Relaxed structures from a DFT study of RuO2 adsorbed on Ru(0001) precovered with 15.7 Si per nm²

They can include metastable forms and reference structures, such as a clean host or a free molecule. Learned potentials proposed many of the starting structures, and made any amorphous part.

A slab (O2Ru65Si16), relaxed in rev-vdW-DF2 with the first 32 atoms held:
83
Lattice="10.8425 0 0 -5.4212 9.3898 0 0 0 22.5" pbc="T T F"
Ru 0 1.565 6
Ru 2.711 1.565 6
Ru 5.421 1.565 6
Ru 8.132 1.565 6
Ru -1.355 3.912 6
Ru 1.355 3.912 6
Ru 4.066 3.912 6
Ru 6.777 3.912 6
Ru -2.711 6.26 6
Ru 0 6.26 6
Ru 2.711 6.26 6
Ru 5.421 6.26 6
Ru -4.066 8.607 6
Ru -1.355 8.607 6
Ru 1.355 8.607 6
Ru 4.066 8.607 6
Ru 1.355 0.783 8.138
Ru 4.066 0.783 8.138
Ru 6.777 0.783 8.138
Ru 9.487 0.783 8.138
Ru 0 3.13 8.138
Ru 2.711 3.13 8.138
Ru 5.421 3.13 8.138
Ru 8.132 3.13 8.138
Ru -1.355 5.477 8.138
Ru 1.355 5.477 8.138
Ru 4.066 5.477 8.138
Ru 6.777 5.477 8.138
Ru -2.711 7.825 8.138
Ru 0 7.825 8.138
Ru 2.711 7.825 8.138
Ru 5.421 7.825 8.138
Ru 5.44 1.544 10.25
Ru 0.002 1.557 10.236
Ru 2.703 1.569 10.228
Ru 8.117 1.563 10.247
Ru -1.351 3.91 10.228
Ru 1.363 3.914 10.236
Ru 4.077 3.904 10.233
Ru 6.781 3.924 10.244
Ru -2.718 6.25 10.244
Ru -0.006 6.273 10.247
Ru 5.434 6.253 10.239
Ru -4.053 8.602 10.233
Ru -1.328 8.602 10.25
Ru 2.719 6.266 10.257
Ru 1.374 8.597 10.288
Ru 4.065 8.597 10.257
Ru 1.352 0.795 12.373
Ru 4.04 0.797 12.355
Ru 9.476 0.814 12.373
Ru 0.005 3.127 12.387
Ru 2.698 3.127 12.373
Ru 5.42 3.1 12.372
Ru 8.132 3.143 12.375
Ru 4.074 5.44 12.41
Ru -1.366 5.471 12.375
Ru 1.322 5.471 12.373
Ru -2.685 7.841 12.372
Ru 2.742 7.807 12.436
Ru 5.458 7.837 12.41
Ru 6.78 0.792 12.536
Ru 6.786 5.472 12.511
Ru -0.007 7.817 12.536
Si 2.674 5.913 14.289
Si 5.36 6.295 14.269
Si 1.406 8.578 14.338
Si 4.348 8.813 14.289
Si 5.324 1.534 14.428
Si -0.009 1.619 14.434
Si 2.618 1.619 14.402
Si 8.101 1.743 14.444
Si 4.085 3.757 14.38
Si -1.286 3.872 14.403
Si 1.304 3.894 14.434
Si 6.77 3.867 14.406
Si -0.169 6.198 14.444
Si -2.674 6.287 14.405
Si -3.921 8.669 14.38
Si -1.377 8.707 14.428
Ru 3.242 7.518 15.743
O 5.073 6.461 15.854
O 1.484 8.534 15.967

A slab (O2Ru65Si16), relaxed in rev-vdW-DF2 with the first 32 atoms held:
83
Lattice="10.8425 0 0 -5.4212 9.3898 0 0 0 22.5" pbc="T T F"
Ru 0 1.565 6
Ru 2.711 1.565 6
Ru 5.421 1.565 6
Ru 8.132 1.565 6
Ru -1.355 3.912 6
Ru 1.355 3.912 6
Ru 4.066 3.912 6
Ru 6.777 3.912 6
Ru -2.711 6.26 6
Ru 0 6.26 6
Ru 2.711 6.26 6
Ru 5.421 6.26 6
Ru -4.066 8.607 6
Ru -1.355 8.607 6
Ru 1.355 8.607 6
Ru 4.066 8.607 6
Ru 1.355 0.783 8.138
Ru 4.066 0.783 8.138
Ru 6.777 0.783 8.138
Ru 9.487 0.783 8.138
Ru 0 3.13 8.138
Ru 2.711 3.13 8.138
Ru 5.421 3.13 8.138
Ru 8.132 3.13 8.138
Ru -1.355 5.477 8.138
Ru 1.355 5.477 8.138
Ru 4.066 5.477 8.138
Ru 6.777 5.477 8.138
Ru -2.711 7.825 8.138
Ru 0 7.825 8.138
Ru 2.711 7.825 8.138
Ru 5.421 7.825 8.138
Ru 2.724 1.559 10.233
Ru -1.37 3.911 10.247
Ru 1.357 3.905 10.236
Ru 4.059 3.917 10.228
Ru -2.706 6.271 10.244
Ru 0.004 6.257 10.227
Ru 2.718 6.263 10.236
Ru 5.432 6.252 10.233
Ru -4.053 8.6 10.238
Ru -1.363 8.598 10.244
Ru 1.35 8.621 10.247
Ru -0.001 1.554 10.257
Ru 5.448 1.559 10.251
Ru 8.15 1.554 10.289
Ru 6.795 3.892 10.251
Ru 4.074 8.614 10.257
Ru 1.392 0.795 12.41
Ru 4.091 0.799 12.374
Ru 9.519 0.764 12.437
Ru 2.706 3.143 12.371
Ru 5.395 3.145 12.357
Ru -0.011 3.162 12.374
Ru 6.775 5.447 12.373
Ru -1.355 5.491 12.373
Ru 1.359 5.475 12.388
Ru 4.052 5.475 12.372
Ru -0.011 7.817 12.372
Ru 2.678 7.819 12.374
Ru 5.429 7.787 12.409
Ru 6.769 0.775 12.538
Ru 8.134 3.139 12.537
Ru -2.701 7.819 12.51
Si 8.183 1.535 14.338
Si 0.287 1.771 14.291
Si 4.033 8.257 14.29
Si -4.13 8.644 14.267
Si 2.856 1.629 14.379
Si 5.398 1.666 14.43
Si 6.679 3.882 14.429
Si 1.342 3.969 14.434
Si 3.969 3.97 14.399
Si -1.386 4.088 14.44
Si 5.44 6.102 14.38
Si -2.71 6.217 14.407
Si 0.066 6.221 14.405
Si 2.655 6.245 14.434
Si 1.187 8.545 14.44
Si -1.317 8.626 14.406
Ru 10.018 0.476 15.742
O -4.413 8.808 15.852
O 8.259 1.491 15.966

A slab (O2Ru65Si16), relaxed in rev-vdW-DF2 with the first 32 atoms held:
83
Lattice="10.8425 0 0 -5.4212 9.3898 0 0 0 22.5" pbc="T T F"
Ru 0 1.565 6
Ru 2.711 1.565 6
Ru 5.421 1.565 6
Ru 8.132 1.565 6
Ru -1.355 3.912 6
Ru 1.355 3.912 6
Ru 4.066 3.912 6
Ru 6.777 3.912 6
Ru -2.711 6.26 6
Ru 0 6.26 6
Ru 2.711 6.26 6
Ru 5.421 6.26 6
Ru -4.066 8.607 6
Ru -1.355 8.607 6
Ru 1.355 8.607 6
Ru 4.066 8.607 6
Ru 1.355 0.783 8.138
Ru 4.066 0.783 8.138
Ru 6.777 0.783 8.138
Ru 9.487 0.783 8.138
Ru 0 3.13 8.138
Ru 2.711 3.13 8.138
Ru 5.421 3.13 8.138
Ru 8.132 3.13 8.138
Ru -1.355 5.477 8.138
Ru 1.355 5.477 8.138
Ru 4.066 5.477 8.138
Ru 6.777 5.477 8.138
Ru -2.711 7.825 8.138
Ru 0 7.825 8.138
Ru 2.711 7.825 8.138
Ru 5.421 7.825 8.138
Ru 5.413 1.565 10.24
Ru 8.149 1.564 10.239
Ru -1.35 3.898 10.229
Ru 1.363 3.929 10.234
Ru 4.071 3.896 10.229
Ru 6.78 3.922 10.242
Ru -2.703 6.243 10.237
Ru 5.426 6.243 10.237
Ru -4.062 8.6 10.241
Ru -1.332 8.609 10.247
Ru 4.054 8.61 10.247
Ru 0.018 1.546 10.265
Ru 2.705 1.546 10.266
Ru 0.012 6.282 10.255
Ru 2.707 6.282 10.255
Ru 1.361 8.592 10.273
Ru 6.779 0.81 12.343
Ru 1.36 0.743 12.412
Ru 5.41 3.129 12.393
Ru 8.14 3.126 12.387
Ru 0.025 3.162 12.362
Ru 2.685 3.157 12.363
Ru -1.354 5.448 12.366
Ru 1.356 5.491 12.401
Ru 4.064 5.453 12.358
Ru 6.776 5.457 12.433
Ru -2.702 7.789 12.351
Ru 5.41 7.793 12.354
Ru 4.055 0.808 12.464
Ru 9.499 0.805 12.465
Ru 2.702 7.845 12.544
Ru 0.01 7.842 12.561
Si 0.022 1.701 14.297
Si 2.716 1.704 14.31
Si -4.063 7.81 14.282
Si -1.474 8.634 14.271
Si 4.184 8.634 14.278
Si 5.416 1.616 14.392
Si 8.154 1.611 14.392
Si -1.274 3.8 14.403
Si 3.995 3.807 14.406
Si 6.777 3.835 14.407
Si -0.071 6.22 14.41
Si 2.798 6.227 14.41
Si 1.37 4.116 14.486
Si -2.58 5.908 14.487
Si 5.292 5.916 14.484
Si 1.367 8.809 14.472
Ru 1.363 0.249 15.578
O -2.038 8.957 15.771
O 4.763 8.97 15.771

A slab (O2Ru65Si16), relaxed in rev-vdW-DF2 with the first 32 atoms held:
83
Lattice="10.8425 0 0 -5.4212 9.3898 0 0 0 22.5" pbc="T T F"
Ru 0 1.565 6
Ru 2.711 1.565 6
Ru 5.421 1.565 6
Ru 8.132 1.565 6
Ru -1.355 3.912 6
Ru 1.355 3.912 6
Ru 4.066 3.912 6
Ru 6.777 3.912 6
Ru -2.711 6.26 6
Ru 0 6.26 6
Ru 2.711 6.26 6
Ru 5.421 6.26 6
Ru -4.066 8.607 6
Ru -1.355 8.607 6
Ru 1.355 8.607 6
Ru 4.066 8.607 6
Ru 1.355 0.783 8.138
Ru 4.066 0.783 8.138
Ru 6.777 0.783 8.138
Ru 9.487 0.783 8.138
Ru 0 3.13 8.138
Ru 2.711 3.13 8.138
Ru 5.421 3.13 8.138
Ru 8.132 3.13 8.138
Ru -1.355 5.477 8.138
Ru 1.355 5.477 8.138
Ru 4.066 5.477 8.138
Ru 6.777 5.477 8.138
Ru -2.711 7.825 8.138
Ru 0 7.825 8.138
Ru 2.711 7.825 8.138
Ru 5.421 7.825 8.138
Ru 8.141 1.536 10.236
Ru 2.706 1.566 10.24
Ru -1.318 3.926 10.229
Ru 1.349 3.907 10.247
Ru 4.075 3.917 10.236
Ru 6.778 3.909 10.233
Ru -0.006 6.259 10.239
Ru -4.064 8.613 10.237
Ru -1.356 8.598 10.235
Ru 4.07 8.586 10.243
Ru 5.432 1.546 10.257
Ru 0.005 1.587 10.251
Ru -2.718 6.247 10.265
Ru 5.436 6.228 10.273
Ru 2.718 6.263 10.256
Ru 1.366 8.627 10.257
Ru 9.481 0.749 12.35
Ru 8.153 3.102 12.286
Ru 1.338 0.801 12.394
Ru 4.044 0.772 12.39
Ru 2.699 3.128 12.369
Ru 5.431 3.101 12.38
Ru 6.756 5.43 12.429
Ru 1.344 5.49 12.365
Ru -0.016 7.841 12.371
Ru 2.738 7.817 12.434
Ru 5.437 7.823 12.369
Ru -2.744 7.859 12.389
Ru 6.804 0.784 12.52
Ru -1.364 5.509 12.456
Ru 4.063 5.463 12.476
Ru 0.012 3.152 12.569
Si -1.507 3.934 14.243
Si 6.944 2.922 14.295
Si 4.146 3.778 14.291
Si -2.753 6.384 14.282
Si -0.053 1.554 14.392
Si 2.692 1.578 14.416
Si 1.482 3.955 14.447
Si 2.603 6.251 14.368
Si -0.058 6.351 14.383
Si -1.461 8.54 14.437
Si 1.3 8.527 14.403
Si -4.088 8.772 14.427
Si 5.194 1.316 14.506
Si 5.353 6.068 14.459
Si 4.264 8.218 14.519
Si 8.415 0.936 14.643
O 4.9 4.693 15.563
Ru 7.068 4.786 15.595
O -1.78 4.215 15.827

A slab (O2Ru65Si16), relaxed in rev-vdW-DF2 with the first 32 atoms held:
83
Lattice="10.8425 0 0 -5.4212 9.3898 0 0 0 22.5" pbc="T T F"
Ru 0 1.565 6
Ru 2.711 1.565 6
Ru 5.421 1.565 6
Ru 8.132 1.565 6
Ru -1.355 3.912 6
Ru 1.355 3.912 6
Ru 4.066 3.912 6
Ru 6.777 3.912 6
Ru -2.711 6.26 6
Ru 0 6.26 6
Ru 2.711 6.26 6
Ru 5.421 6.26 6
Ru -4.066 8.607 6
Ru -1.355 8.607 6
Ru 1.355 8.607 6
Ru 4.066 8.607 6
Ru 1.355 0.783 8.138
Ru 4.066 0.783 8.138
Ru 6.777 0.783 8.138
Ru 9.487 0.783 8.138
Ru 0 3.13 8.138
Ru 2.711 3.13 8.138
Ru 5.421 3.13 8.138
Ru 8.132 3.13 8.138
Ru -1.355 5.477 8.138
Ru 1.355 5.477 8.138
Ru 4.066 5.477 8.138
Ru 6.777 5.477 8.138
Ru -2.711 7.825 8.138
Ru 0 7.825 8.138
Ru 2.711 7.825 8.138
Ru 5.421 7.825 8.138
Ru 0.002 1.554 10.234
Ru 5.42 1.561 10.235
Ru 8.139 1.552 10.239
Ru -1.345 3.908 10.234
Ru 4.075 3.909 10.235
Ru 0.011 6.246 10.238
Ru 2.686 6.275 10.23
Ru 5.449 6.273 10.238
Ru -4.044 8.612 10.242
Ru 1.372 8.595 10.248
Ru 2.738 1.586 10.273
Ru 1.376 3.904 10.265
Ru 6.791 3.921 10.257
Ru -2.729 6.252 10.256
Ru -1.361 8.605 10.254
Ru 4.048 8.591 10.251
Ru 4.076 5.512 12.289
Ru 5.45 7.837 12.345
Ru 1.353 0.798 12.363
Ru 6.79 0.772 12.371
Ru 9.482 0.76 12.391
Ru -0.017 3.083 12.385
Ru 2.764 3.136 12.427
Ru 5.446 3.15 12.385
Ru 8.155 3.119 12.39
Ru -1.357 5.46 12.369
Ru -0.007 7.81 12.356
Ru -2.723 7.856 12.437
Ru 4.077 0.787 12.479
Ru 1.335 5.456 12.461
Ru 6.764 5.503 12.537
Ru 2.681 7.828 12.584
Si 5.507 1.683 14.288
Si 1.271 3.794 14.278
Si 4.832 4.534 14.292
Si 2.771 6.115 14.254
Si -0.116 1.451 14.425
Si 8.15 1.522 14.412
Si -1.243 3.861 14.425
Si -2.61 6.25 14.408
Si -0.031 6.169 14.382
Si -1.309 8.51 14.367
Si 4.111 8.562 14.405
Si 2.92 1.575 14.466
Si 7.105 3.825 14.512
Si 1.243 8.675 14.458
Si -3.84 8.952 14.506
Si 5.816 6.797 14.635
O 4.345 1.88 15.565
Ru 3.163 3.701 15.593
O 2.663 5.712 15.832
